Relaxed structures: Fm-3m VN(100) on Pnma IrSi(011)

10 cells of VN(100) on 2 of IrSi(011), with [011] along [100]; the film is strained by −2.9% and −4.6% in the plane and +2.5% along its normal. The learned potential PET-MAD placed the film on the substrate, for up to three pairs of terminations. DFT then relaxed up to 6 Å on each side of the interface, with the rest of the substrate held and the rest of the film rigid, and the same atoms of each slab alone.

The interface (32 Ir, 60 N, 32 Si and 60 V atoms), relaxed in r2SCAN+rVV10:
184
Lattice="5.5291 0 0 0 14.0756 0 0 0 35.84" pbc="T T F"
Si 1.788 1.014 6.577
Si 0.975 4.537 6.581
Si 1.788 8.051 6.577
Si 0.975 11.574 6.581
Ir 2.784 3.061 7.206
Ir 5.508 6.583 7.21
Ir 2.784 10.098 7.206
Ir 5.508 13.62 7.21
Ir 0.074 2.496 7.422
Ir 2.689 6.018 7.432
Ir 0.074 9.534 7.422
Ir 2.689 13.055 7.432
Si 3.812 1.033 8.081
Si 4.481 4.549 8.086
Si 3.812 8.07 8.081
Si 4.481 11.587 8.086
Si 1.733 2.49 9.228
Si 1.025 6.008 9.233
Si 1.733 9.528 9.228
Si 1.025 13.046 9.233
Ir 0.002 0.98 10.028
Ir 2.757 4.497 10.027
Ir 0.002 8.018 10.028
Ir 2.757 11.535 10.027
Ir 2.779 0.499 10.211
Ir 5.511 4.019 10.217
Ir 2.779 7.537 10.211
Ir 5.511 11.057 10.217
Si 3.754 2.514 11.037
Si 4.536 6.035 11.037
Si 3.754 9.552 11.037
Si 4.536 13.073 11.037
Si 1.01 0.403 12.102
Si 1.737 3.891 12.091
Si 1.021 7.416 12.073
Si 1.749 10.972 12.082
Ir 5.495 9.467 12.839
Ir 5.508 2.426 12.937
Ir 2.789 5.931 12.866
Ir 2.785 13.004 12.922
Ir 0.032 5.427 13.1
Ir 2.719 8.951 13.078
Ir 0.031 12.481 13.11
Ir 2.739 1.92 13.159
Si 4.486 7.468 13.781
Si 3.804 10.993 13.8
Si 4.484 0.413 13.893
Si 3.794 3.952 13.877
Si 1.74 5.261 15.007
Si 0.991 8.786 14.961
Si 1.735 12.337 15.043
Si 1.061 1.785 15.063
Ir 2.796 7.315 15.553
Ir 5.46 10.793 15.601
Ir 5.449 3.855 15.683
Ir 0.027 6.795 15.743
Ir 2.695 10.253 15.719
Ir 2.797 0.258 15.85
Ir 2.736 3.297 15.938
Ir 0.014 13.785 15.866
Si 4.598 1.811 16.546
Si 3.812 5.409 16.621
Si 4.412 8.798 16.557
Si 3.824 12.212 16.616
V 2.683 1.679 18.139
N 4.072 8.805 18.342
N 1.283 5.783 18.376
N 4.015 5.853 18.391
V 2.454 7.298 18.419
N 1.281 8.841 18.351
N 4.017 11.738 18.397
N 1.269 11.773 18.42
V 0.049 7.296 18.505
V 0.01 10.334 18.531
V 2.522 10.344 18.51
V 5.487 4.446 18.712
N 1.303 2.975 18.795
V 2.6 4.354 18.781
V 5.468 13.076 18.839
N 1.3 0.443 18.891
N 3.965 3.051 18.914
V 2.578 13.118 18.895
N 3.957 0.389 18.965
V 5.346 1.736 19.027
V 4.087 8.772 20.283
V 4.048 5.908 20.414
V 1.207 8.781 20.387
V 1.247 6.012 20.466
N 2.669 7.398 20.474
V 1.246 11.524 20.539
V 4.041 11.605 20.489
N 5.375 7.354 20.562
N 2.671 10.136 20.558
N 5.375 10.181 20.612
V 1.265 3.207 20.801
N 2.639 4.614 20.825
N 5.394 4.559 20.785
V 1.313 0.312 20.894
V 3.96 0.35 20.948
V 3.954 3.115 20.917
N 2.641 12.922 20.9
N 5.407 12.989 20.858
N 5.411 1.74 21.039
N 2.613 1.757 21.002
N 1.254 6.062 22.581
N 1.259 8.763 22.652
N 1.252 11.473 22.663
N 4.021 6.039 22.842
N 4.019 8.76 22.876
N 4.022 11.505 22.857
N 4.013 0.188 23.012
N 1.259 0.316 23.02
V 2.772 1.756 23.046
N 1.256 3.183 22.992
N 4.016 3.317 22.988
V 5.262 1.755 23.095
V 2.562 4.727 23.141
V 5.476 4.722 23.135
V 2.598 7.383 23.143
V 5.442 7.387 23.144
V 2.607 10.135 23.141
V 5.433 10.131 23.145
V 2.562 12.831 23.142
V 5.472 12.846 23.122
V 1.259 0.338 25.076
V 4.024 0.338 25.076
N 2.642 1.746 25.076
N 5.406 1.746 25.076
V 1.259 3.153 25.076
V 4.024 3.153 25.076
N 2.642 4.561 25.076
N 5.406 4.561 25.076
V 1.259 5.968 25.076
V 4.024 5.968 25.076
N 2.642 7.376 25.076
N 5.406 7.376 25.076
V 1.259 8.783 25.076
V 4.024 8.783 25.076
N 2.642 10.191 25.076
N 5.406 10.191 25.076
V 1.259 11.598 25.076
V 4.024 11.598 25.076
N 2.642 13.006 25.076
N 5.406 13.006 25.076
N 1.26 0.333 27.138
N 4.025 0.333 27.138
N 1.26 3.148 27.138
N 4.025 3.148 27.138
N 1.26 5.963 27.138
N 4.025 5.963 27.138
N 1.26 8.778 27.138
N 4.025 8.778 27.138
N 1.26 11.594 27.138
N 4.025 11.594 27.138
V 2.641 1.741 27.332
V 5.405 1.741 27.332
V 2.641 4.556 27.332
V 5.405 4.556 27.332
V 2.641 7.371 27.332
V 5.405 7.371 27.332
V 2.641 10.186 27.332
V 5.405 10.186 27.332
V 2.641 13.001 27.332
V 5.405 13.001 27.332
V 1.263 0.341 29.132
V 4.027 0.341 29.132
V 1.263 3.156 29.132
V 4.027 3.156 29.132
V 1.263 5.971 29.132
V 4.027 5.971 29.132
V 1.263 8.786 29.132
V 4.027 8.786 29.132
V 1.263 11.601 29.132
V 4.027 11.601 29.132
N 2.646 1.749 29.418
N 5.411 1.749 29.418
N 2.646 4.564 29.418
N 5.411 4.564 29.418
N 2.646 7.379 29.418
N 5.411 7.379 29.418
N 2.646 10.194 29.418
N 5.411 10.194 29.418
N 2.646 13.009 29.418
N 5.411 13.009 29.418

The strained slab of Fm-3m VN(100) alone (60 N and 60 V atoms), relaxed in r2SCAN+rVV10:
120
Lattice="5.5291 0 0 0 14.0756 0 0 0 24" pbc="T T F"
N 1.286 0.404 6.476
N 4.05 0.404 6.476
N 1.282 3.219 6.484
N 4.046 3.218 6.486
N 1.279 6.036 6.49
N 4.044 6.035 6.49
N 1.281 8.853 6.485
N 4.046 8.853 6.484
N 1.285 11.667 6.474
N 4.05 11.667 6.475
V 2.667 1.808 6.799
V 5.432 1.808 6.799
V 2.66 4.626 6.804
V 5.426 4.625 6.804
V 2.66 7.447 6.803
V 5.424 7.446 6.805
V 2.666 10.263 6.798
V 5.431 10.264 6.797
V 2.67 13.073 6.794
V 5.436 13.073 6.794
V 1.28 0.408 8.611
V 4.045 0.406 8.61
V 1.281 3.224 8.614
V 4.051 3.224 8.614
V 1.285 6.034 8.617
V 4.051 6.035 8.616
V 1.285 8.845 8.614
V 4.048 8.846 8.613
V 1.28 11.663 8.61
V 4.046 11.663 8.611
N 2.664 1.816 8.775
N 5.429 1.814 8.777
N 2.667 4.628 8.785
N 5.431 4.629 8.786
N 2.666 7.439 8.784
N 5.431 7.441 8.786
N 2.665 10.255 8.774
N 5.429 10.255 8.774
N 2.663 13.073 8.769
N 5.428 13.072 8.768
N 1.281 0.403 10.807
N 4.045 0.4 10.806
N 1.283 3.216 10.813
N 4.049 3.218 10.812
N 1.285 6.036 10.817
N 4.05 6.033 10.815
N 1.285 8.85 10.813
N 4.047 8.854 10.811
N 1.28 11.666 10.804
N 4.046 11.665 10.806
V 2.666 1.812 11.099
V 5.423 1.807 11.099
V 2.667 4.625 11.099
V 5.435 4.628 11.099
V 2.674 7.443 11.099
V 5.429 7.449 11.099
V 2.66 10.265 11.1
V 5.43 10.258 11.099
V 2.657 13.072 11.1
V 5.425 13.073 11.1
V 1.285 0.402 13.038
V 4.05 0.402 13.038
N 2.667 1.81 13.038
N 5.432 1.81 13.038
V 1.285 3.217 13.038
V 4.05 3.217 13.038
N 2.667 4.625 13.038
N 5.432 4.625 13.038
V 1.285 6.032 13.038
V 4.05 6.032 13.038
N 2.667 7.44 13.038
N 5.432 7.44 13.038
V 1.285 8.847 13.038
V 4.05 8.847 13.038
N 2.667 10.255 13.038
N 5.432 10.255 13.038
V 1.285 11.662 13.038
V 4.05 11.662 13.038
N 2.667 13.07 13.038
N 5.432 13.07 13.038
N 1.286 0.397 15.1
N 4.05 0.397 15.1
N 1.286 3.212 15.1
N 4.05 3.212 15.1
N 1.286 6.027 15.1
N 4.05 6.027 15.1
N 1.286 8.842 15.1
N 4.05 8.842 15.1
N 1.286 11.658 15.1
N 4.05 11.658 15.1
V 2.666 1.805 15.294
V 5.431 1.805 15.294
V 2.666 4.62 15.294
V 5.431 4.62 15.294
V 2.666 7.435 15.294
V 5.431 7.435 15.294
V 2.666 10.25 15.294
V 5.431 10.25 15.294
V 2.666 13.065 15.294
V 5.431 13.065 15.294
V 1.288 0.405 17.094
V 4.053 0.405 17.094
V 1.288 3.22 17.094
V 4.053 3.22 17.094
V 1.288 6.035 17.094
V 4.053 6.035 17.094
V 1.288 8.85 17.094
V 4.053 8.85 17.094
V 1.288 11.665 17.094
V 4.053 11.665 17.094
N 2.672 1.813 17.38
N 5.436 1.813 17.38
N 2.672 4.628 17.38
N 5.436 4.628 17.38
N 2.672 7.443 17.38
N 5.436 7.443 17.38
N 2.672 10.258 17.38
N 5.436 10.258 17.38
N 2.672 13.073 17.38
N 5.436 13.073 17.38
